Relaxed structures from a DFT study of Si substituting for Co at the Σ9 (221)[1-10] symmetric tilt grain boundary in fluorite CoSi2

They can include metastable forms and reference structures, such as a clean host or a free molecule. Learned potentials proposed many of the starting structures, and made any amorphous part.

A periodic cell (Co83Si169), relaxed in r2SCAN with the first 42 atoms held:
252
Lattice="11.276 0 0 0 11.276 0 0 0 24.9794" pbc="T T T"
Si 0.94 6.16 0.242
Si 4.698 6.16 0.242
Si 8.457 6.16 0.242
Co 2.819 4.987 0.597
Co 6.578 4.987 0.597
Co 10.336 4.987 0.597
Si 0.94 3.656 0.816
Si 4.698 3.656 0.816
Si 8.457 3.656 0.816
Si 2.819 9.243 1.074
Si 6.578 9.243 1.074
Si 10.336 9.243 1.074
Co 0.94 8.095 1.354
Co 4.698 8.095 1.354
Co 8.457 8.095 1.354
Si 2.819 6.859 1.876
Si 6.578 6.859 1.876
Si 10.336 6.859 1.876
Si 0.94 1.265 1.994
Si 4.698 1.265 1.994
Si 8.457 1.265 1.994
Si 0.94 6.903 22.986
Si 4.698 6.903 22.986
Si 8.457 6.903 22.986
Si 2.819 1.221 23.104
Si 6.578 1.221 23.104
Si 10.336 1.221 23.104
Co 0.94 2.457 23.626
Co 4.698 2.457 23.626
Co 8.457 2.457 23.626
Si 2.819 3.605 23.905
Si 6.578 3.605 23.905
Si 10.336 3.605 23.905
Si 0.94 9.294 24.164
Si 4.698 9.294 24.164
Si 8.457 9.294 24.164
Co 2.819 10.625 24.382
Co 6.578 10.625 24.382
Co 10.336 10.625 24.382
Si 0.94 0.522 24.738
Si 4.698 0.522 24.738
Si 8.457 0.522 24.738
Co 2.82 0.003 2.111
Co 6.579 0.005 2.098
Co 10.337 0.005 2.099
Si 2.82 4.387 2.743
Si 6.579 4.387 2.747
Si 10.337 4.387 2.747
Si 0.938 9.983 2.709
Si 4.702 9.983 2.708
Si 8.458 9.984 2.709
Co 0.94 3.138 3.106
Co 4.7 3.138 3.106
Co 8.458 3.139 3.107
Si 2.821 1.876 3.563
Si 6.582 1.874 3.567
Si 10.336 1.873 3.566
Si 0.941 7.502 3.609
Si 4.699 7.502 3.61
Si 8.457 7.502 3.613
Co 2.82 6.27 4.071
Co 6.576 6.269 4.073
Co 10.339 6.27 4.073
Si 2.821 10.655 4.401
Si 6.584 10.666 4.401
Si 10.335 10.666 4.401
Si 0.94 5.009 4.494
Si 4.701 5.008 4.494
Si 8.458 5.009 4.493
Co 0.939 9.414 4.874
Co 4.705 9.415 4.874
Co 8.46 9.421 4.875
Si 0.927 2.524 5.334
Si 4.719 2.523 5.332
Si 8.461 2.536 5.349
Si 2.823 8.164 5.376
Si 6.585 8.161 5.378
Si 10.335 8.16 5.379
Co 2.824 1.257 5.758
Co 6.587 1.265 5.761
Co 10.337 1.265 5.761
Si 8.463 0.003 6.221
Si 0.922 11.272 6.2
Si 4.728 11.273 6.199
Si 6.58 5.65 6.268
Si 2.823 5.668 6.26
Si 10.343 5.65 6.268
Co 0.954 4.379 6.727
Co 4.694 4.377 6.726
Co 8.462 4.395 6.716
Si 2.823 3.153 6.995
Si 6.6 3.123 7.116
Si 10.327 3.123 7.115
Si 0.941 8.783 7.093
Si 4.708 8.783 7.093
Si 8.463 8.787 7.095
Co 2.825 7.529 7.597
Co 6.587 7.532 7.596
Co 10.34 7.532 7.597
Si 2.828 0.497 7.878
Si 6.607 0.644 7.974
Si 10.322 0.644 7.974
Si 0.942 6.295 8.041
Si 4.709 6.295 8.04
Si 8.464 6.278 8.063
Co 0.951 10.664 8.425
Co 4.704 10.663 8.424
Co 8.465 10.66 8.431
Si 0.867 3.844 8.893
Si 4.785 3.843 8.892
Si 8.464 3.799 8.91
Si 2.828 9.404 8.902
Si 6.59 9.424 8.889
Si 10.34 9.425 8.89
Si 2.827 2.441 9.396
Co 6.587 2.535 9.381
Co 10.342 2.534 9.381
Si 0.803 1.193 9.759
Si 4.85 1.192 9.757
Si 8.464 1.271 9.752
Si 2.826 6.953 9.767
Si 6.587 6.958 9.768
Si 10.343 6.958 9.769
Co 0.942 5.648 10.304
Co 4.709 5.648 10.301
Co 8.464 5.684 10.359
Si 6.617 4.418 10.512
Si 10.31 4.417 10.512
Si 2.825 4.47 10.571
Si 0.956 10.059 10.645
Si 4.7 10.058 10.644
Si 8.466 10.062 10.633
Co 2.828 8.821 11.168
Co 6.577 8.832 11.162
Co 10.356 8.832 11.161
Si 0.947 7.652 11.426
Si 4.709 7.651 11.426
Si 8.466 7.685 11.438
Si 6.602 2.019 11.707
Si 10.328 2.018 11.707
Co 0.976 0.712 11.895
Co 4.678 0.712 11.893
Co 8.464 0.662 11.9
Si 2.828 2.096 11.919
Si 2.828 10.772 12.261
Si 6.56 10.784 12.259
Si 10.369 10.784 12.259
Si 6.605 5.073 12.761
Si 10.342 5.073 12.761
Si 2.834 5.044 12.852
Co 0.958 6.236 13.081
Co 4.71 6.235 13.08
Co 8.473 6.267 13.093
Si 2.832 7.576 13.309
Si 6.584 7.584 13.306
Si 10.356 7.585 13.306
Si 0.948 2.017 13.642
Si 4.717 2.018 13.64
Si 8.471 2.009 13.601
Co 6.596 3.157 13.892
Co 10.345 3.157 13.892
Co 2.833 3.156 14.021
Si 0.938 4.393 14.414
Si 4.726 4.393 14.414
Si 8.47 4.399 14.389
Si 2.833 9.968 14.473
Si 6.595 9.974 14.473
Si 10.346 9.975 14.473
Co 0.951 11.234 14.588
Co 4.713 11.234 14.586
Co 8.47 11.241 14.602
Si 6.594 1.255 15.228
Si 10.344 1.255 15.229
Si 0.952 6.864 15.239
Si 4.713 6.864 15.238
Si 8.471 6.87 15.244
Si 2.831 1.229 15.258
Co 2.832 8.108 15.6
Co 6.589 8.112 15.598
Co 10.351 8.113 15.599
Si 6.594 3.762 16.142
Si 10.344 3.762 16.142
Si 0.951 9.377 16.067
Si 4.71 9.377 16.067
Si 8.468 9.378 16.069
Si 2.831 3.777 16.21
Co 0.942 5.002 16.598
Co 4.718 5.002 16.598
Co 8.468 4.997 16.581
Si 0.946 0.586 16.915
Si 4.713 0.586 16.915
Si 8.467 0.59 16.913
Si 2.829 6.261 17.008
Si 6.594 6.262 17.008
Si 10.341 6.262 17.008
Co 2.828 1.828 17.412
Co 6.587 1.839 17.389
Co 10.345 1.839 17.389
Si 2.828 8.731 17.846
Si 6.587 8.733 17.846
Si 10.344 8.733 17.846
Si 0.945 3.101 17.899
Si 4.709 3.1 17.899
Si 8.465 3.105 17.891
Co 0.946 9.994 18.256
Co 4.706 9.994 18.256
Co 8.464 9.998 18.256
Si 2.825 11.237 18.731
Si 6.584 11.248 18.723
Si 10.342 11.248 18.723
Si 0.945 5.639 18.782
Si 4.708 5.639 18.782
Si 8.464 5.634 18.772
Co 2.825 6.887 19.228
Co 6.586 6.889 19.227
Co 10.34 6.889 19.227
Si 2.824 2.505 19.615
Si 6.584 2.504 19.602
Si 10.341 2.504 19.602
Si 0.944 8.151 19.633
Si 4.704 8.151 19.633
Si 8.462 8.153 19.632
Co 0.943 3.765 20.106
Co 4.704 3.765 20.106
Co 8.462 3.764 20.102
Si 0.942 10.631 20.479
Si 4.702 10.631 20.479
Si 8.46 10.633 20.479
Si 2.822 5.016 20.579
Si 6.582 5.017 20.576
Si 10.339 5.017 20.577
Co 2.821 0.616 20.915
Co 6.58 0.619 20.911
Co 10.339 0.619 20.911
Si 0.941 1.85 21.371
Si 4.7 1.85 21.371
Si 8.458 1.851 21.369
Si 2.821 7.507 21.41
Si 6.581 7.508 21.41
Si 10.338 7.508 21.41
Co 0.941 8.771 21.874
Co 4.7 8.771 21.874
Co 8.458 8.772 21.873
Si 2.82 10.013 22.238
Si 6.578 10.015 22.237
Si 10.337 10.015 22.237
Si 0.941 4.344 22.269
Si 4.701 4.344 22.269
Si 8.459 4.343 22.267
Co 2.82 5.641 22.879
Co 6.578 5.641 22.878
Co 10.338 5.641 22.879

A slab (Co83Si169), relaxed in r2SCAN with the first 42 atoms held:
252
Lattice="11.276 0 0 0 11.276 0 0 0 37.57" pbc="T T F"
Si 0.838 6.887 16.794
Si 4.597 6.887 16.794
Si 8.356 6.887 16.794
Si 2.748 1.218 16.913
Si 6.507 1.218 16.913
Si 10.266 1.218 16.913
Co 0.875 2.453 17.428
Co 4.633 2.453 17.428
Co 8.392 2.453 17.428
Si 2.754 3.601 17.701
Si 6.513 3.601 17.701
Si 10.271 3.601 17.701
Si 0.875 9.292 17.97
Si 4.634 9.292 17.97
Si 8.392 9.292 17.97
Co 2.731 10.625 18.199
Co 6.49 10.625 18.199
Co 10.249 10.625 18.199
Si 0.838 0.519 18.541
Si 4.596 0.519 18.541
Si 8.355 0.519 18.541
Si 1.045 6.157 19.025
Si 4.804 6.157 19.025
Si 8.562 6.157 19.025
Co 2.91 4.987 19.367
Co 6.669 4.987 19.367
Co 10.427 4.987 19.367
Si 1.008 3.654 19.596
Si 4.766 3.654 19.596
Si 8.525 3.654 19.596
Si 2.888 9.239 19.865
Si 6.646 9.239 19.865
Si 10.405 9.239 19.865
Co 1.008 8.091 20.138
Co 4.767 8.091 20.138
Co 8.525 8.091 20.138
Si 2.893 6.856 20.653
Si 6.652 6.856 20.653
Si 10.41 6.856 20.653
Si 1.044 1.249 20.772
Si 4.803 1.249 20.772
Si 8.562 1.249 20.772
Si 2.747 5.023 6.49
Si 6.506 5.023 6.49
Si 10.265 5.023 6.49
Co 0.867 6.327 6.802
Co 4.626 6.327 6.802
Co 8.385 6.327 6.802
Si 2.747 7.514 7.315
Si 6.506 7.514 7.315
Si 10.264 7.514 7.315
Si 0.867 1.931 7.373
Si 4.626 1.931 7.373
Si 8.384 1.931 7.373
Co 2.746 3.148 7.701
Co 6.504 3.149 7.701
Co 10.263 3.148 7.701
Si 0.867 4.424 8.097
Si 4.625 4.424 8.097
Si 8.384 4.424 8.097
Si 2.746 10.044 8.155
Si 6.504 10.044 8.155
Si 10.263 10.044 8.155
Co 0.866 11.247 8.525
Co 4.625 11.247 8.526
Co 8.383 11.247 8.526
Si 2.745 1.25 8.993
Si 6.504 1.25 8.992
Si 10.263 1.249 8.993
Si 0.868 6.907 9.006
Si 4.627 6.907 9.006
Si 8.386 6.907 9.006
Co 2.748 8.147 9.486
Co 6.506 8.147 9.486
Co 10.265 8.147 9.486
Si 2.745 3.777 9.893
Si 6.504 3.777 9.893
Si 10.263 3.777 9.893
Si 0.867 9.398 9.897
Si 4.625 9.398 9.897
Si 8.384 9.398 9.897
Co 0.865 5.03 10.329
Co 4.624 5.03 10.329
Co 8.383 5.03 10.329
Si 0.863 0.619 10.74
Si 4.622 0.619 10.74
Si 8.381 0.619 10.74
Si 2.743 6.263 10.802
Si 6.502 6.263 10.802
Si 10.261 6.263 10.802
Co 2.742 1.879 11.197
Co 6.5 1.879 11.197
Co 10.259 1.879 11.197
Si 0.861 3.137 11.652
Si 4.62 3.137 11.652
Si 8.378 3.137 11.652
Si 2.74 8.769 11.697
Si 6.499 8.769 11.697
Si 10.258 8.769 11.697
Co 0.861 10.028 12.104
Co 4.62 10.028 12.104
Co 8.379 10.028 12.104
Si 2.74 0.001 12.517
Si 6.499 0.001 12.517
Si 10.258 0.001 12.517
Si 0.86 5.641 12.553
Si 4.619 5.641 12.553
Si 8.377 5.641 12.553
Co 2.738 6.886 13.025
Co 6.497 6.886 13.025
Co 10.255 6.886 13.025
Si 2.738 2.519 13.409
Si 6.496 2.519 13.409
Si 10.255 2.519 13.409
Si 0.857 8.155 13.439
Si 4.616 8.155 13.439
Si 8.374 8.155 13.439
Co 0.857 3.772 13.885
Co 4.615 3.772 13.885
Co 8.373 3.772 13.885
Si 0.859 10.637 14.316
Si 4.617 10.637 14.316
Si 8.376 10.637 14.316
Si 2.734 5.017 14.365
Si 6.492 5.017 14.365
Si 10.251 5.017 14.365
Co 2.738 0.627 14.717
Co 6.497 0.627 14.717
Co 10.255 0.627 14.717
Si 0.858 1.861 15.166
Si 4.617 1.861 15.167
Si 8.375 1.861 15.167
Si 2.726 7.503 15.214
Si 6.485 7.503 15.214
Si 10.244 7.503 15.214
Co 0.851 8.762 15.685
Co 4.61 8.762 15.686
Co 8.369 8.762 15.686
Si 2.732 10.016 16.049
Si 6.491 10.015 16.049
Si 10.25 10.016 16.049
Si 0.854 4.339 16.06
Si 4.613 4.339 16.06
Si 8.372 4.339 16.059
Co 2.722 5.629 16.667
Co 6.481 5.629 16.668
Co 10.239 5.628 16.667
Co 2.921 11.267 20.893
Co 6.68 11.266 20.897
Co 10.438 11.267 20.894
Si 2.91 4.379 21.52
Si 6.668 4.379 21.518
Si 10.426 4.38 21.52
Si 1.031 9.977 21.509
Si 4.788 9.977 21.506
Si 8.549 9.977 21.506
Co 1.033 3.128 21.879
Co 4.792 3.126 21.88
Co 8.549 3.126 21.88
Si 2.917 1.865 22.347
Si 6.677 1.865 22.348
Si 10.437 1.865 22.347
Si 1.026 7.501 22.401
Si 4.786 7.497 22.399
Si 8.544 7.497 22.399
Co 6.665 6.263 22.85
Co 2.907 6.267 22.851
Co 10.424 6.267 22.851
Si 2.913 10.655 23.201
Si 6.672 10.65 23.197
Si 10.431 10.655 23.201
Si 1.03 5.001 23.258
Si 4.786 4.999 23.254
Si 8.548 4.999 23.255
Co 1.035 9.409 23.686
Co 4.793 9.406 23.679
Co 8.553 9.406 23.68
Si 1.038 2.521 24.129
Si 4.793 2.517 24.128
Si 8.559 2.517 24.128
Si 2.914 8.154 24.167
Si 6.673 8.153 24.158
Si 10.432 8.154 24.168
Co 6.676 1.244 24.532
Co 2.916 1.252 24.531
Co 10.437 1.251 24.532
Si 1.039 -0.001 25.027
Si 4.793 0.001 25.009
Si 8.56 0.001 25.009
Si 2.913 5.644 25.055
Si 6.676 5.638 25.053
Si 10.438 5.645 25.055
Co 1.038 4.39 25.469
Co 4.791 4.389 25.467
Co 8.563 4.389 25.468
Si 6.678 3.134 25.843
Si 2.917 3.124 25.888
Si 10.439 3.124 25.888
Si 1.04 8.782 25.92
Si 4.799 8.768 25.909
Si 8.559 8.768 25.91
Co 2.919 7.52 26.384
Co 6.679 7.514 26.373
Co 10.439 7.52 26.384
Si 2.922 0.626 26.745
Si 10.438 0.625 26.745
Si 6.681 0.62 26.758
Si 1.041 6.258 26.836
Si 4.797 6.256 26.833
Si 8.562 6.256 26.835
Co 4.795 10.657 27.23
Co 8.569 10.657 27.23
Co 1.044 10.669 27.255
Si 1.042 3.77 27.678
Si 4.781 3.765 27.683
Si 8.581 3.766 27.683
Si 2.92 9.403 27.695
Si 6.682 9.409 27.676
Si 10.445 9.403 27.695
Co 6.682 2.527 28.03
Co 2.904 2.482 28.099
Co 10.46 2.482 28.097
Si 1.045 1.263 28.532
Si 4.821 1.269 28.531
Si 8.545 1.269 28.53
Si 2.92 6.91 28.599
Si 6.682 6.879 28.58
Si 10.444 6.908 28.599
Co 1.044 5.605 29.046
Co 4.791 5.623 29.048
Co 8.573 5.622 29.051
Si 6.682 4.392 29.418
Si 4.818 10.066 29.442
Si 8.546 10.065 29.443
Si 2.921 4.391 29.457
Si 10.447 4.39 29.457
Si 1.044 10.091 29.454
Co 2.89 8.836 29.926
Co 6.683 8.774 29.869
Co 10.476 8.834 29.925
Si 6.684 1.903 30.218
Si 1.046 7.536 30.188
Si 4.787 7.584 30.208
Si 8.582 7.584 30.21
Si 3.063 2.007 30.314
Si 10.304 2.005 30.312
Co 4.833 0.695 30.729
Co 8.534 0.694 30.729
Si 6.684 10.685 31.046
Si 1.047 0.819 31.076
Si 3.057 10.663 31.188
Si 10.313 10.664 31.186

A slab (Co83Si169), relaxed in r2SCAN with the first 42 atoms held:
252
Lattice="11.276 0 0 0 11.276 0 0 0 37.57" pbc="T T F"
Si 0.838 6.887 16.794
Si 4.597 6.887 16.794
Si 8.356 6.887 16.794
Si 2.748 1.218 16.913
Si 6.507 1.218 16.913
Si 10.266 1.218 16.913
Co 0.875 2.453 17.428
Co 4.633 2.453 17.428
Co 8.392 2.453 17.428
Si 2.754 3.601 17.701
Si 6.513 3.601 17.701
Si 10.271 3.601 17.701
Si 0.875 9.292 17.97
Si 4.634 9.292 17.97
Si 8.392 9.292 17.97
Co 2.731 10.625 18.199
Co 6.49 10.625 18.199
Co 10.249 10.625 18.199
Si 0.838 0.519 18.541
Si 4.596 0.519 18.541
Si 8.355 0.519 18.541
Si 1.045 6.157 19.025
Si 4.804 6.157 19.025
Si 8.562 6.157 19.025
Co 2.91 4.987 19.367
Co 6.669 4.987 19.367
Co 10.427 4.987 19.367
Si 1.008 3.654 19.596
Si 4.766 3.654 19.596
Si 8.525 3.654 19.596
Si 2.888 9.239 19.865
Si 6.646 9.239 19.865
Si 10.405 9.239 19.865
Co 1.008 8.091 20.138
Co 4.767 8.091 20.138
Co 8.525 8.091 20.138
Si 2.893 6.856 20.653
Si 6.652 6.856 20.653
Si 10.41 6.856 20.653
Si 1.044 1.249 20.772
Si 4.803 1.249 20.772
Si 8.562 1.249 20.772
Si 2.747 5.024 6.49
Si 6.506 5.024 6.49
Si 10.265 5.024 6.49
Co 0.867 6.328 6.802
Co 4.626 6.328 6.802
Co 8.385 6.328 6.802
Si 2.747 7.515 7.315
Si 6.506 7.516 7.315
Si 10.264 7.516 7.315
Si 0.867 1.932 7.372
Si 4.626 1.932 7.372
Si 8.384 1.932 7.372
Co 6.504 3.15 7.7
Co 2.746 3.15 7.7
Co 10.263 3.15 7.7
Si 0.866 4.426 8.097
Si 4.625 4.426 8.097
Si 8.384 4.426 8.097
Si 2.746 10.045 8.155
Si 6.504 10.045 8.155
Si 10.263 10.045 8.155
Co 0.866 11.248 8.525
Co 4.625 11.248 8.525
Co 8.383 11.248 8.525
Si 2.745 1.251 8.992
Si 6.504 1.251 8.992
Si 10.263 1.251 8.992
Si 0.868 6.909 9.006
Si 4.627 6.909 9.006
Si 8.386 6.908 9.006
Co 2.747 8.148 9.486
Co 6.506 8.148 9.487
Co 10.265 8.148 9.486
Si 2.745 3.778 9.893
Si 6.504 3.778 9.893
Si 10.262 3.778 9.893
Si 0.867 9.399 9.896
Si 4.625 9.399 9.897
Si 8.384 9.399 9.897
Co 0.865 5.032 10.329
Co 4.624 5.032 10.329
Co 8.382 5.032 10.329
Si 0.863 0.62 10.74
Si 4.622 0.62 10.74
Si 8.381 0.62 10.739
Si 2.743 6.264 10.801
Si 6.502 6.264 10.802
Si 10.26 6.264 10.802
Co 2.741 1.881 11.197
Co 6.5 1.88 11.197
Co 10.259 1.881 11.197
Si 0.861 3.138 11.651
Si 4.62 3.138 11.651
Si 8.378 3.138 11.651
Si 2.74 8.77 11.697
Si 6.499 8.77 11.697
Si 10.257 8.77 11.697
Co 0.861 10.029 12.104
Co 4.62 10.029 12.104
Co 8.379 10.029 12.104
Si 2.74 0.002 12.517
Si 6.499 0.002 12.517
Si 10.258 0.002 12.517
Si 0.86 5.642 12.553
Si 4.619 5.641 12.553
Si 8.377 5.641 12.553
Co 2.739 6.887 13.024
Co 6.497 6.887 13.025
Co 10.255 6.887 13.025
Si 2.738 2.519 13.409
Si 6.496 2.519 13.409
Si 10.255 2.519 13.409
Si 0.857 8.155 13.438
Si 4.616 8.155 13.439
Si 8.374 8.155 13.439
Co 0.856 3.772 13.885
Co 4.615 3.772 13.885
Co 8.374 3.772 13.885
Si 0.859 10.638 14.315
Si 4.617 10.638 14.316
Si 8.376 10.638 14.316
Si 2.734 5.017 14.364
Si 6.493 5.018 14.365
Si 10.251 5.017 14.364
Co 2.738 0.628 14.717
Co 6.496 0.627 14.717
Co 10.255 0.628 14.717
Si 0.858 1.861 15.166
Si 4.616 1.861 15.167
Si 8.375 1.861 15.167
Si 2.726 7.504 15.213
Si 6.485 7.503 15.214
Si 10.244 7.504 15.214
Co 0.851 8.763 15.684
Co 4.61 8.763 15.686
Co 8.369 8.763 15.686
Si 2.732 10.016 16.049
Si 6.491 10.016 16.049
Si 10.25 10.016 16.049
Si 0.854 4.34 16.059
Si 4.613 4.34 16.059
Si 8.372 4.34 16.059
Co 2.723 5.629 16.664
Co 6.481 5.63 16.668
Co 10.239 5.629 16.666
Co 2.923 11.269 20.892
Co 6.68 11.262 20.905
Co 10.438 11.268 20.893
Si 2.909 4.379 21.517
Si 6.669 4.377 21.516
Si 10.428 4.379 21.518
Si 1.032 9.978 21.507
Si 4.788 9.974 21.514
Si 8.551 9.974 21.514
Co 1.033 3.127 21.89
Co 4.792 3.126 21.881
Co 8.55 3.126 21.882
Si 6.677 1.861 22.348
Si 2.919 1.862 22.35
Si 10.436 1.861 22.351
Si 1.027 7.5 22.394
Si 4.784 7.496 22.399
Si 8.547 7.496 22.399
Co 2.905 6.266 22.847
Co 6.667 6.263 22.846
Co 10.428 6.266 22.848
Si 2.91 10.65 23.2
Si 6.673 10.641 23.209
Si 10.436 10.65 23.2
Si 1.03 4.997 23.27
Si 4.787 5.001 23.25
Si 8.549 5 23.251
Co 1.036 9.404 23.678
Co 4.785 9.396 23.692
Co 8.563 9.397 23.693
Si 1.038 2.52 24.137
Si 4.796 2.513 24.126
Si 8.556 2.513 24.127
Si 2.908 8.143 24.188
Si 10.44 8.143 24.189
Si 6.673 8.15 24.163
Co 2.918 1.243 24.536
Co 6.677 1.243 24.531
Co 10.436 1.242 24.537
Si 2.922 5.641 25.033
Si 6.676 5.641 25.046
Si 10.431 5.641 25.033
Si 1.04 11.27 25.029
Si 4.799 11.274 25.019
Si 8.555 11.273 25.02
Co 1.039 4.399 25.504
Co 4.794 4.395 25.466
Co 8.562 4.396 25.466
Si 2.93 3.119 25.862
Si 6.679 3.126 25.857
Si 10.428 3.119 25.863
Si 1.04 8.79 25.9
Si 4.785 8.761 25.927
Si 8.572 8.762 25.928
Co 2.892 7.489 26.417
Co 6.679 7.513 26.372
Co 10.466 7.49 26.417
Si 2.918 0.627 26.767
Si 6.68 0.617 26.761
Si 10.442 0.628 26.767
Si 1.04 6.25 26.824
Si 4.81 6.255 26.829
Si 8.549 6.256 26.829
Co 4.797 10.661 27.241
Co 8.565 10.662 27.242
Co 1.043 10.653 27.256
Si 1.042 3.705 27.653
Si 4.811 3.758 27.661
Si 8.547 3.758 27.661
Si 2.928 9.416 27.699
Si 6.681 9.41 27.677
Si 10.435 9.417 27.699
Co 2.914 2.519 28.066
Co 6.681 2.505 28.053
Co 10.447 2.52 28.066
Si 1.044 1.261 28.58
Si 4.802 1.27 28.561
Si 8.562 1.271 28.562
Si 2.978 6.929 28.595
Si 6.681 6.892 28.586
Si 10.385 6.929 28.596
Co 4.795 5.623 29.056
Co 8.569 5.623 29.055
Si 6.684 4.386 29.429
Si 1.046 5.464 29.515
Si 1.045 10.081 29.474
Si 4.795 10.075 29.475
Si 8.571 10.077 29.476
Si 3.109 4.257 29.559
Si 10.258 4.259 29.557
Co 2.926 8.768 29.901
Co 6.684 8.811 29.88
Co 10.441 8.77 29.9
Si 4.847 7.597 30.205
Si 8.523 7.597 30.204
Si 2.923 1.899 30.28
Si 6.682 1.93 30.251
Si 10.443 1.901 30.282
Si 1.045 7.686 30.406
Co 1.045 0.681 30.774
Co 4.807 0.696 30.766
Co 8.56 0.7 30.766
Si 2.928 10.676 31.092
Si 6.684 10.683 31.075
Si 10.439 10.677 31.091
